Na4MnN2S (P4/mmm)

Na4MnN2S was derived from Na4ReN2S (P4/mmm; itself a randomly generated crystal) by replacing Re by Mn.

Structure relaxed by r2SCAN in the program VASP. Relaxed separately: PBEsol (GPAW) and the machine-learned potential MACE-MPA-0.

Computing times, on virtual CPUs of a shared Intel Xeon server
Method | k-points | One run
r2SCAN (VASP) | 9×9×4 | not given
r2SCAN (GPAW) | 9×9×4 | 2.3 min on 6 CPUs
PBEsol (GPAW) | 9×9×4 | 2.8 min on 2 CPUs
SCAN (VASP) | 9×9×4 | not given
MACE-MPA-0 | n/a | under 1 s on 1 CPU
One run is the wall time to compute the 8-atom cell from scratch, at fixed geometry with those k-points, plus any analysis of its bands, orbitals and charges, which differs between methods.

The properties listed below are for a state with no moment on Mn. The formation energy's elemental references include antiferromagnetic fcc Mn and the S8 molecule. The density of states is a broadened average over interpolated bands, and can be 20% or more from the value at the Fermi level itself.

The crystal is tetragonal (P4/mmm). Its primitive cell in extended XYZ format, in Å:
8
Lattice="3.7112 0 0 0 3.7112 0 0 0 8.747" pbc="T T T"
N 0 1.856 4.374
N 1.856 0 4.374
Na 1.856 1.856 1.229
Na 0 0 2.878
Na 0 0 5.869
Na 1.856 1.856 7.518
S 0 0 0
Mn 1.856 1.856 4.374

Formation energy (eV/atom): r2SCAN gives −0.376, PBEsol gives −0.312, MACE-MPA-0 gives −0.293
Volume per atom (Å³): r2SCAN gives 15.06, PBEsol gives 15.15, MACE-MPA-0 gives 16.89
Density of states at E_F (states/eV per atom): r2SCAN gives 0.24, PBEsol gives 0.23

It has no band gap in r2SCAN, and the states at the Fermi level are mainly Mn d.

At 0 K, MACE-MPA-0 finds it unstable against strain.